Relaxed structures: Pm-3m NiAl(110) on P-3m1 La2O3(0001)

5 cells of NiAl(110) on 4 of La2O3(0001), with [1-10] along [11-20]; the film is strained by −2.9% and −4.9% in the plane and +2.6% along its normal. The learned potential PET-MAD placed the film on the substrate, for up to three pairs of terminations. DFT then relaxed up to 6 Å on each side of the interface, with the rest of the substrate held and the rest of the film rigid, and the same atoms of each slab alone.

The interface (30 Al, 24 La, 30 Ni and 36 O atoms), relaxed in r2SCAN+rVV10:
120
Lattice="3.9241 0 0 0 13.5935 0 0 0 43.2" pbc="T T F"
O 3.923 2.262 6.89
O 1.961 5.66 6.89
O 3.923 9.059 6.89
O 1.961 12.457 6.89
La 1.959 1.127 7.518
La 3.921 4.525 7.518
La 1.959 7.924 7.518
La 3.921 11.322 7.518
O 0.003 0.007 9.053
O 1.965 3.405 9.053
O 0.003 6.803 9.053
O 1.965 10.202 9.053
La 3.921 2.263 10.548
La 1.959 5.662 10.548
La 3.921 9.06 10.548
La 1.959 12.459 10.548
O 1.964 1.134 11.221
O 0.002 4.532 11.221
O 1.964 7.931 11.221
O 0.002 11.329 11.221
O 0 2.266 12.987
O 1.962 5.664 12.987
O 0 9.062 12.987
O 1.962 12.461 12.987
La 1.962 1.133 13.645
La 0 4.531 13.645
La 1.962 7.93 13.645
La 0 11.328 13.645
O 0 0 15.136
O 1.962 3.398 15.136
O 0 6.797 15.136
O 1.962 10.195 15.136
La 0 2.266 16.626
La 1.962 5.664 16.626
La 0 9.062 16.626
La 1.962 12.461 16.626
O 1.962 1.133 17.284
O 0 4.531 17.284
O 1.962 7.93 17.284
O 0 11.328 17.284
O 1.961 5.736 19.021
O 1.962 12.43 19
O 0 9.007 19.117
O 0 2.272 19.275
La 0 11.316 19.706
La 1.962 1.024 19.756
La 3.924 4.626 19.75
La 1.962 7.919 19.774
O 0 13.278 21.09
O 1.96 3.852 21.308
O 3.922 6.757 21.343
O 1.962 10.309 21.355
O 1.962 1.238 22.358
La 0 2.378 22.501
La 1.96 12.54 22.655
La 3.921 9.177 22.837
La 1.96 5.717 22.886
O 1.959 8.034 23.319
O 3.922 4.439 23.571
O 3.922 11.536 23.557
Al 3.921 11.985 25.343
Al 3.921 4.047 25.37
Ni 1.959 8.05 25.351
Al 3.921 1.205 25.855
Ni 1.959 2.634 25.999
Al 3.921 6.708 26.006
Ni 1.959 13.377 25.995
Ni 1.959 5.282 26.102
Al 3.921 9.334 26.092
Ni 1.959 10.767 26.091
Al 1.959 1.219 27.962
Ni 3.921 2.6 27.963
Al 1.959 3.943 28.012
Ni 3.921 5.31 28.036
Al 1.959 6.707 27.96
Al 1.959 9.343 27.974
Al 1.959 12.091 28.018
Ni 3.921 13.434 27.965
Ni 3.921 10.737 28.063
Ni 3.921 8.017 28.213
Al 3.921 1.223 30.056
Ni 1.959 2.569 30.063
Al 3.921 3.93 30.094
Ni 1.959 5.287 30.062
Al 3.921 6.636 30.141
Ni 1.959 8.016 30.084
Al 3.921 9.398 30.142
Ni 1.959 10.75 30.073
Al 3.921 12.111 30.102
Ni 1.959 13.472 30.066
Al 1.959 1.222 32.174
Ni 3.921 2.581 32.183
Al 1.959 3.941 32.174
Ni 3.921 5.3 32.183
Al 1.959 6.66 32.174
Ni 3.921 8.019 32.183
Al 1.959 9.378 32.174
Ni 3.921 10.737 32.183
Al 1.959 12.097 32.174
Ni 3.921 13.456 32.183
Al 3.921 1.222 34.246
Ni 1.959 2.581 34.21
Al 3.921 3.941 34.246
Ni 1.959 5.3 34.21
Al 3.921 6.66 34.246
Ni 1.959 8.018 34.21
Al 3.921 9.378 34.246
Ni 1.959 10.737 34.21
Al 3.921 12.097 34.246
Ni 1.959 13.456 34.21
Ni 3.92 2.582 36.217
Ni 3.92 5.3 36.217
Ni 3.92 8.019 36.217
Ni 3.92 10.738 36.217
Ni 3.92 13.456 36.217
Al 1.958 1.223 36.411
Al 1.958 3.942 36.411
Al 1.958 6.661 36.411
Al 1.958 9.379 36.411
Al 1.958 12.098 36.411

The strained slab of Pm-3m NiAl(110) alone (30 Al and 30 Ni atoms), relaxed in r2SCAN+rVV10:
60
Lattice="3.9241 0 0 0 13.5935 0 0 0 24" pbc="T T F"
Al 3.917 1.218 6.638
Al 3.917 3.937 6.637
Al 3.917 6.656 6.638
Al 3.917 9.374 6.638
Al 3.917 12.093 6.638
Ni 1.955 2.578 6.922
Ni 1.955 5.296 6.922
Ni 1.955 8.015 6.922
Ni 1.955 10.734 6.922
Ni 1.955 13.452 6.922
Al 1.955 1.218 8.879
Ni 3.917 2.578 8.855
Al 1.955 3.937 8.879
Ni 3.917 5.296 8.855
Al 1.955 6.656 8.879
Ni 3.917 8.015 8.855
Al 1.955 9.374 8.879
Ni 3.917 10.734 8.855
Al 1.955 12.093 8.879
Ni 3.917 13.452 8.855
Al 3.918 1.218 10.946
Ni 1.956 2.578 10.937
Al 3.918 3.937 10.946
Ni 1.956 5.296 10.937
Al 3.918 6.655 10.946
Ni 1.956 8.015 10.937
Al 3.918 9.374 10.946
Ni 1.956 10.734 10.937
Al 3.918 12.093 10.946
Ni 1.956 13.452 10.937
Al 1.956 1.218 13.027
Ni 3.918 2.577 13.036
Al 1.956 3.937 13.027
Ni 3.918 5.296 13.036
Al 1.956 6.656 13.027
Ni 3.918 8.015 13.036
Al 1.956 9.374 13.027
Ni 3.918 10.733 13.036
Al 1.956 12.093 13.027
Ni 3.918 13.452 13.036
Al 3.918 1.218 15.098
Ni 1.956 2.577 15.063
Al 3.918 3.937 15.098
Ni 1.956 5.296 15.063
Al 3.918 6.656 15.098
Ni 1.956 8.015 15.063
Al 3.918 9.374 15.098
Ni 1.956 10.733 15.063
Al 3.918 12.093 15.098
Ni 1.956 13.452 15.063
Ni 3.917 2.578 17.07
Ni 3.917 5.296 17.07
Ni 3.917 8.015 17.07
Ni 3.917 10.734 17.07
Ni 3.917 13.453 17.07
Al 1.955 1.219 17.264
Al 1.955 3.938 17.264
Al 1.955 6.657 17.264
Al 1.955 9.376 17.264
Al 1.955 12.094 17.264
